Relaxed structures: amorphous Hf63Y23Al14 oxide

A learned potential made each cell by melting and quenching, and DFT then relaxed it at 0 K.

A cell of the glass, with its volume free (Al5Hf23O67Y9), relaxed in r2SCAN+rVV10:
104
Lattice="11.0487 0 0 0 11.0487 0 0 0 11.0487" pbc="T T T"
Al 1.106 6.369 0.103
O 3.756 9.845 0.207
O 2.586 1.399 0.306
O 0.318 2.496 0.35
O 1.863 4.704 0.404
O 6.535 2.2 0.536
Hf 3.466 7.866 0.634
O 1.464 8.204 0.556
O 9.593 8.442 0.638
O 8.69 5.692 0.86
Hf 6.806 4.928 1.337
O 0.635 10.724 1.3
Y 4.409 2.357 1.538
Hf 8.304 1.499 1.72
O 7.924 10.629 1.714
O 0.324 6.212 1.825
Y 5.77 10.049 1.866
O 3.049 6.427 2.016
Hf 0.885 1.484 2.056
O 8.251 3.679 2.221
Y 10.933 8.757 2.223
O 6.572 6.6 2.321
O 4.369 8.451 2.386
O 2.488 2.917 2.517
Hf 1.865 4.827 2.532
O 5.565 3.89 2.56
Hf 9.643 5.413 2.595
O 4.646 0.642 2.863
O 10.054 1.382 2.953
O 0.074 3.962 3.153
O 9.139 7.271 3.408
O 7.21 1.345 3.502
O 1.679 0.604 3.828
Hf 3.282 7.56 3.838
O 1.317 8.163 3.893
O 6.587 9.395 3.909
O 10.506 10.036 4.049
Hf 6.945 7.361 4.13
Y 7.098 3.516 4.233
O 2.744 5.56 4.306
O 8.887 4.888 4.402
Hf 3.559 0.609 4.518
O 3.279 9.592 4.552
Al 9.876 0.623 4.692
Hf 6.953 0.033 4.943
O 6.378 5.441 4.988
Hf 1.195 9.901 5.042
Hf 10.444 3.829 5.128
O 4.912 7.457 5.221
O 9.155 2.256 5.341
O 0.233 5.721 5.289
Y 9.98 7.413 5.512
O 8.678 10.766 5.749
O 3.507 2.151 5.832
O 5.148 0.079 5.866
O 7.861 7.814 5.858
O 0.087 0.597 6.051
O 6.618 2.16 6.097
O 1.181 3.443 6.134
Hf 2.078 5.389 6.218
Al 5.33 5.984 6.245
O 2.474 10.947 6.445
O 2.497 7.536 6.498
O 0.194 8.945 6.602
Y 4.094 9.232 6.645
O 9.435 4.181 6.9
O 3.959 5.163 7.036
Hf 1.696 1.709 7.068
Hf 4.882 1.733 7.335
Hf 8.181 2.692 7.385
O 6.222 6.226 7.75
O 9.448 6.761 7.664
Hf 10.278 10.467 7.687
O 1.002 5.913 7.852
Hf 7.636 7.774 7.93
O 5.857 8.849 7.885
O 9.202 1.22 8.131
Hf 1.486 7.887 8.308
O 8.639 9.605 8.334
O 3.057 2.358 8.399
O 4.765 0.221 8.52
O 6.312 2.737 8.507
Hf 10.295 5.131 8.491
O 3.02 9.132 8.691
O 0.633 0.833 8.773
O 0.605 3.512 8.97
O 0.263 9.322 9.127
O 8.96 3.622 9.272
Y 4.669 5.733 9.25
Hf 4.998 9.577 9.567
Hf 10.243 2.144 9.739
O 2.453 6.718 9.882
O 7.871 7.567 9.894
Al 6.001 3.108 10.18
O 10.649 6.288 10.174
Hf 2.182 3.048 10.276
O 4.931 7.566 10.355
O 4.23 3.454 10.489
O 6.319 4.83 10.463
Y 1.731 10.447 10.491
Y 8.486 9.93 10.641
O 6.386 10.125 10.787
Al 9.159 6.995 10.871
O 9.158 1.014 10.971

A cell of the glass, with its volume free (Al5Hf22O62Y7), relaxed in r2SCAN+rVV10:
96
Lattice="10.5212 0 0 0 10.5212 0 0 0 10.5212" pbc="T T T"
Hf 7.888 2.491 0.029
O 2.973 8.374 0.047
Y 3.75 1.985 0.38
Y 2.131 6.057 0.449
O 9.953 10.138 0.45
Hf 0.711 2.9 0.505
O 8.08 6.02 0.484
O 0.395 7.618 0.546
Hf 1.375 9.546 0.526
O 0.083 4.899 0.63
O 4.79 10.516 0.91
O 1.829 0.986 1.132
O 2.401 3.828 1.295
O 4.991 3.825 1.381
O 7.275 0.977 1.468
O 9.71 2.031 1.486
Hf 4.477 8.482 1.523
O 6.007 6.956 1.634
O 7.846 3.64 1.726
Hf 9.75 6.502 1.687
Hf 8.449 9.809 1.678
Hf 6.404 5 2.068
O 3.18 7.068 2.238
O 6.468 9.233 2.522
O 8.729 8.054 2.584
O 1.43 9.304 2.64
O 3.95 1.699 2.708
Hf 5.605 0.55 2.799
Hf 3.602 3.698 3.014
Hf 8.607 2.228 3.104
O 0.554 6.528 3.069
Al 1.838 7.664 3.26
O 3.939 9.71 3.255
O 8.87 0.228 3.454
Hf 2.232 0.6 3.5
O 6.582 2.293 3.604
O 5.117 5.131 3.606
O 1.817 2.619 3.7
O 7.79 5.77 3.656
Hf 7.017 7.707 3.766
O 2.461 5.058 3.954
O 9.687 3.429 4.279
O 5.182 7.696 4.548
O 0.674 0.508 4.778
O 2.575 7.693 4.872
O 5.671 0.226 4.954
O 4.206 3.251 5.034
Hf 3.925 6.051 4.986
Hf 1.212 3.958 5.138
O 7.651 8.84 5.306
Hf 5.817 2.325 5.443
Hf 8.739 4.908 5.378
Hf 9.562 10.318 5.386
O 3.038 0.398 5.463
Hf 4.01 9.21 5.543
O 0.005 5.666 5.567
O 8.052 1.16 5.789
O 10.048 8.479 5.99
O 7.029 3.814 6.074
O 2.473 5.366 6.388
Al 6.735 10.172 6.354
O 7.855 6.288 6.646
O 1.746 2.881 6.745
O 4.894 6.224 6.756
Y 1.084 7.173 6.872
Al 8.515 7.941 6.86
O 9.476 3.818 7.025
O 5.352 9.286 7.142
O 2.809 8.637 7.193
O 10.03 0.646 7.373
O 6.279 1.359 7.35
Y 1.95 0.743 7.471
Hf 8.572 2.157 7.562
Hf 6.276 5.084 7.621
O 7.873 9.469 7.629
O 4.667 3.702 7.84
Hf 2.563 4.29 8.112
O 9.564 7.627 8.34
Al 5.141 2.158 8.411
Y 4.277 7.595 8.514
O 1.015 5.549 8.602
O 3.892 0.978 8.714
O 7.458 3.715 8.816
O 6.467 6.438 8.998
Hf 9.495 9.671 9.001
O 1.013 9.851 9.037
Y 9.441 5.223 9.066
O 8.193 0.876 9.296
O 3.502 5.692 9.336
O 2.031 2.777 9.436
Y 6.142 10.291 9.471
O 9.706 2.971 9.581
O 5.888 2.035 9.99
O 5.445 8.363 10.188
O 7.862 8.868 10.388
Al 6.913 7.3 10.483

A cell of the glass, with its volume free (Al5Hf22O65Y9), relaxed in r2SCAN+rVV10:
101
Lattice="10.7597 0 0 0 10.7597 0 0 0 10.7597" pbc="T T T"
Al 2.442 7.384 0.001
Hf 10.641 10.206 0.045
O 5.777 8.532 0.212
O 7.173 2.515 0.261
Hf 0.504 2.679 0.275
Hf 5.893 6.494 0.322
O 9.715 1.369 0.446
O 3.797 6.158 0.375
Hf 5.11 1.751 0.64
O 6.637 0.207 0.77
O 3.823 3.27 0.981
O 6.227 4.646 0.991
O 8.984 9.403 1.058
O 1.01 4.338 1.447
O 9.052 4.898 1.443
O 10.541 7.168 1.396
Hf 7.046 9.174 1.688
O 2.571 7.804 1.754
O 1.381 1.738 1.855
Hf 7.611 3.572 2.037
O 0.701 10.003 1.994
O 6.789 7.13 2.112
O 4.101 0.979 2.315
Y 2.836 9.899 2.451
Y 2.748 3.49 2.796
Hf 10.153 8.573 2.755
O 6.191 2.327 2.894
O 9.41 2.787 2.85
Hf 10.485 4.756 2.936
Al 2.851 6.755 3.227
O 5.712 9.811 3.162
O 3.922 5.343 3.298
Al 5.465 0.822 3.403
Hf 0.027 1.379 3.357
O 8.194 8.67 3.495
O 7.351 4.784 3.694
O 9.673 6.509 3.68
O 9.662 10.587 3.717
O 1.328 5.973 3.825
O 0.886 3.305 3.902
Hf 7.671 6.754 4.002
O 3.334 8.245 4.18
O 2.479 10.704 4.513
Y 5.44 4.246 4.584
O 0.398 8.454 4.611
O 3.536 2.982 4.943
O 5.167 0.608 5.115
O 6.004 7.111 5.083
Hf 5.279 8.934 5.054
O 9.772 4.386 5.276
O 0.446 1.484 5.421
Hf 0.094 6.458 5.514
Y 9.048 9.625 5.524
Al 0.44 3.274 5.629
Hf 1.984 9.162 5.844
Hf 3.35 1.173 5.905
O 6.709 2.728 5.937
O 8.836 7.327 5.862
O 6.886 9.737 6.029
O 1.423 4.649 6.199
O 4.558 5.012 6.316
O 8.701 0.923 6.457
Al 3.096 4.129 6.522
Hf 8.49 3.304 6.642
O 3.998 8.986 6.58
O 1.814 7.31 6.656
Hf 6.633 0.836 6.876
O 0.139 9.297 7.069
O 2.165 0.074 7.277
O 2.619 2.59 7.262
O 10.515 3.055 7.395
O 7.818 4.887 7.535
Y 4.247 6.769 7.534
O 4.58 0.842 7.583
Y 10.735 0.776 7.617
O 10.537 6.136 7.602
Y 8.048 7.05 7.968
O 2.867 5.024 8.218
O 6.055 7.809 8.159
O 7.843 2.279 8.434
Hf 0.852 4.587 8.366
Hf 0.774 7.862 8.494
O 6.758 10.691 8.717
Hf 3.013 1.441 8.94
Y 4.973 9.461 9.066
O 3.189 7.916 9.16
O 9.479 10.554 9.174
O 5.294 5.446 9.252
Y 6.95 4.071 9.437
O 9.707 7.742 9.358
O 4.773 2.742 9.508
O 1.101 0.945 9.73
O 2.002 3.234 9.723
O 10.228 4.173 9.877
O 1.162 6.237 9.885
Hf 7.971 0.883 10.01
Hf 3.698 4.453 10.075
O 7.782 6.14 10.102
O 1.233 8.854 10.254
O 3.964 0.367 10.38
Hf 9.828 6.105 10.69

A cell of the glass, with its volume free (Al5Hf22O62Y7), relaxed in r2SCAN+rVV10:
96
Lattice="10.5189 0 0 0 10.5189 0 0 0 10.5189" pbc="T T T"
Hf 9.203 2.054 0.107
O 0.827 1.168 0.169
O 5.422 3.624 0.294
Hf 3.577 4.692 0.4
O 6.681 1.05 0.527
Hf 5.025 7.491 0.49
O 8.643 8.664 0.61
O 3.911 0.741 0.691
Y 0.316 5.075 0.815
Hf 10.315 9.772 0.776
O 2.296 6.335 1.004
Hf 6.935 4.808 1.225
O 5.974 9.228 1.35
O 8.046 3.008 1.51
O 6.881 6.86 1.531
Hf 2.11 1.956 1.607
O 9.186 0.667 1.696
O 4.798 5.7 1.682
O 0.305 3.02 1.819
O 8.908 5.262 1.814
O 3.696 8.226 2.056
O 0.763 8.709 2.125
Hf 4.3 10.156 2.262
Hf 7.37 1.286 2.518
O 2.873 3.725 2.478
Hf 1.953 7.299 2.815
O 2.541 0.501 2.953
O 6.275 4.179 3.079
Hf 6.93 8.072 3.13
Hf 9.378 3.83 3.168
O 0.835 5.624 3.152
O 5.49 0.968 3.311
O 7.702 10.006 3.421
Al 4.898 5.232 3.475
O 3.369 6.106 3.899
O 8.257 2.329 4.038
O 5.169 9.102 4.104
O 5.782 6.679 4.165
Hf 2.157 4.34 4.394
O 8.418 7.862 4.449
O 0.32 3.444 4.545
O 8.655 5.005 4.617
O 2.462 8.313 4.632
O 10.343 0.55 4.73
Al 4.299 7.605 4.687
Al 5.574 0.199 4.969
Y 1.94 0.065 5.103
Y 6.868 3.92 5.195
O 4.506 4.264 5.208
Hf 8.765 9.8 5.164
O 2.427 2.397 5.267
Y 9.622 6.503 5.735
O 5.929 1.908 5.765
O 1.421 5.873 5.832
O 4.052 0.286 5.925
Hf 10.165 2.207 6.012
O 6.893 10.149 6.014
O 10.17 8.67 6.205
Al 2.208 7.601 6.346
Hf 4.027 2.397 6.533
O 4.063 7.412 6.469
O 8.351 2.952 6.617
O 8.969 0.539 6.892
O 6.957 5.128 7.09
O 1.982 9.271 7.061
O 0.804 1.112 7.323
O 0.235 3.813 7.321
Hf 7.141 1.37 7.358
O 2.978 4.042 7.428
Y 4.902 5.424 7.533
Al 1.511 5.099 7.614
O 9.389 6.113 7.909
O 1.848 6.841 7.923
Hf 10.38 9.809 7.913
O 5.436 2.942 8.033
Y 3.967 9.69 7.972
Hf 8.569 4.256 8.235
O 3.472 1.318 8.329
O 8.615 8.755 8.42
O 5.981 0.248 8.685
Y 1.546 2.53 8.855
O 7.852 2.436 9.054
O 1.802 4.957 9.532
O 9.166 0.255 9.624
O 4.448 5.968 9.622
Hf 8.537 7.136 9.558
O 6.457 7.983 9.602
O 0.859 9.181 9.592
O 10.04 3.632 9.756
O 7.664 5.266 9.811
Hf 1.841 7.387 9.792
O 3.594 8.478 9.803
Hf 5.047 1.903 9.865
Hf 7.276 9.795 10.107
O 10.41 6.912 10.289
O 3.009 2.825 10.47

A cell of the glass, with its volume free (Al5Hf22O65Y9), relaxed in r2SCAN+rVV10:
101
Lattice="10.755 0 0 0 10.755 0 0 0 10.755" pbc="T T T"
O 0.336 0.327 0.082
Hf 9.661 1.749 0.08
O 0.254 5.701 0.08
O 2.464 2.582 0.186
O 8.621 6.418 0.188
Y 4.305 1.486 0.268
Hf 6.62 6.365 0.343
O 8.648 3.623 0.49
O 9.417 8.957 0.864
O 4.537 7.005 0.999
Hf 10.363 7.222 1.232
Y 1.021 4.017 1.307
O 6.514 8.171 1.312
O 2.794 5.281 1.355
Y 1.836 9.957 1.4
O 8.385 1.432 1.629
Hf 6.985 2.99 1.581
Y 7.639 10.071 1.618
O 4.928 3.255 1.673
O 4.12 9.493 1.719
O 5.89 1.002 1.919
O 6.808 5.095 1.934
O 10.698 2.229 2.205
O 3.05 0.993 2.39
O 1.075 8.116 2.497
Hf 3.921 4.428 2.823
O 0.161 5.606 2.818
Hf 5.013 7.966 2.876
O 9.198 7.655 2.973
O 0.808 10.571 3.233
Al 9.269 1.689 3.347
O 2.232 3.555 3.331
Hf 4.687 0.276 3.376
O 6.216 9.63 3.39
O 7.975 3.059 3.494
O 8.9 10.609 3.451
Hf 1.467 1.655 3.611
Y 8.248 5.826 3.642
O 3.746 6.404 3.678
Hf 1.584 6.605 3.84
Hf 10.267 9.146 3.901
O 6.3 6.955 4.078
O 3.924 9.219 4.372
O 4.761 4.026 4.702
O 10.587 2.168 4.768
O 5.519 1.326 4.902
O 0.72 7.926 5.067
Y 7.256 10.091 5.226
O 2.576 1.185 5.321
O 8.251 1.188 5.392
Hf 7.112 2.778 5.422
O 7.083 4.831 5.41
O 1.769 5.582 5.532
Hf 5.281 5.902 5.502
O 9.576 5.868 5.455
O 8.904 8.714 5.5
Y 0.144 4.12 5.911
O 0.169 10.25 6.002
Al 3.994 8.884 6.12
Y 4.002 2.617 6.364
O 3.858 7.14 6.407
Al 1.692 0.229 6.541
O 8.791 3.386 6.485
O 5.638 9.242 6.647
Hf 10.399 8.271 6.832
O 6.62 6.705 6.866
Y 9.683 1.191 7.018
Hf 8.341 5.456 6.994
O 2.11 3.744 7.083
O 2.764 9.709 7.151
O 4.618 4.755 7.252
O 6.279 2.38 7.365
Hf 2.63 5.77 7.403
O 7.816 10.345 7.593
O 1.293 7.298 7.737
O 1.142 1.402 7.769
O 10.174 4.959 7.94
O 8.862 7.405 7.894
Hf 7.04 8.345 7.866
O 10.687 9.496 8.503
O 3.981 2.443 8.719
Hf 5.69 3.857 8.812
O 8.838 2.003 8.912
O 7.5 4.849 8.869
Hf 7.129 0.899 8.992
Hf 1.965 2.934 9.038
Hf 1.948 8.8 8.988
O 2.556 4.961 9.315
O 3.395 7.474 9.55
O 6.194 7.774 9.523
Hf 9.494 4.837 9.835
O 0.145 3.233 10.045
O 5.796 10.494 10.037
O 3.108 10.075 10.141
O 6.319 2.453 10.248
O 5.127 5.16 10.214
Al 10.122 9.716 10.206
O 8.526 10.729 10.22
Al 3.509 5.907 10.59
O 0.857 8.45 10.645
Hf 4.731 8.831 10.603

A cell of the glass, with its volume free (Al4Hf23O64Y8), relaxed in r2SCAN+rVV10:
99
Lattice="10.7296 0 0 0 10.7296 0 0 0 10.7296" pbc="T T T"
O 10.219 2.146 0.061
Al 9.574 7.884 0.116
O 1.36 10.289 0.123
O 7.258 0.864 0.171
Hf 3.446 3.815 0.159
O 2.342 2.115 0.341
O 6.817 4.845 0.266
Hf 6.543 2.765 0.357
O 9.183 9.581 0.379
O 0.562 7.751 0.65
Y 6.964 9.576 1.006
Hf 4.641 7.168 1.19
O 8.664 6.99 1.334
Hf 8.649 4.917 1.394
O 3.863 5.441 1.359
O 4.906 2.802 1.561
Hf 0.789 2.541 1.705
Y 1.485 5.85 1.71
O 10.534 4.371 1.778
O 7.87 3.065 1.872
Y 1.435 9.411 2.185
O 5.31 10.319 2.359
O 2.34 3.586 2.476
O 6.082 7.732 2.547
O 3.059 7.81 2.466
O 2.401 0.565 2.601
Hf 4.275 1.305 2.737
O 10.638 1.587 3.138
O 7.893 9.418 3.11
O 7.86 5.33 3.239
Hf 8.184 7.356 3.405
Hf 7.119 3.397 3.831
O 1.867 5.766 3.845
O 10.09 7.39 3.799
O 5.957 1.779 3.911
O 0.249 9.898 3.93
Al 3.231 6.977 4.091
Hf 5.849 9.235 4.087
O 4.358 5.562 4.207
Hf 2.907 4.155 4.427
Y 9.008 0.416 4.499
O 3.665 2.181 4.477
Y 1.567 0.982 4.687
O 3.979 10.362 4.749
O 8.43 2.547 4.944
O 4.572 7.922 5.016
O 2.114 7.852 5.184
O 6.805 10.549 5.245
O 7.341 7.672 5.282
Hf 0.204 8.371 5.323
O 1.496 3.126 5.427
O 6.436 4.239 5.457
Hf 5.145 0.966 5.784
Y 5.476 6.095 6.105
O 10.59 1.324 6.168
O 9.416 9.642 6.255
O 1.392 9.963 6.343
Hf 3.272 9.066 6.403
O 3.715 4.682 6.644
O 10.093 7.264 6.797
Y 7.896 3.468 6.94
O 3.711 1.591 7.145
O 5.049 9.851 7.065
Hf 8.216 8.108 7.182
O 6.284 1.875 7.301
Hf 1.025 2.849 7.314
O 1.078 4.946 7.312
Al 10.649 10.68 7.317
O 8.325 5.687 7.474
O 3.706 7.321 7.604
Hf 4.636 3.352 7.915
O 6.35 7.285 7.869
O 9.95 3.528 8.013
O 6.247 4.585 7.996
Hf 10.206 5.787 8.231
Hf 2.661 5.616 8.399
O 7.337 9.479 8.44
O 9.062 0.748 8.514
O 0.93 1.105 8.507
O 2.97 9.597 8.467
O 2.625 3.294 8.638
O 0.03 9.441 8.72
O 1.11 6.926 8.826
Hf 5.055 8.68 8.832
Hf 6.986 0.641 8.851
Y 3.063 0.941 9.332
O 7.681 2.785 9.323
Hf 7.094 5.942 9.26
O 8.888 7.297 9.29
O 4.32 5.007 9.397
Al 9.371 3.128 9.619
Hf 1.687 8.607 9.661
O 4.891 2.456 9.772
O 5.266 10.431 9.792
Hf 10.258 0.212 10.049
O 9.273 4.88 10.059
O 1.859 5.002 10.421
O 6.121 7.616 10.447
O 3.538 8.015 10.43
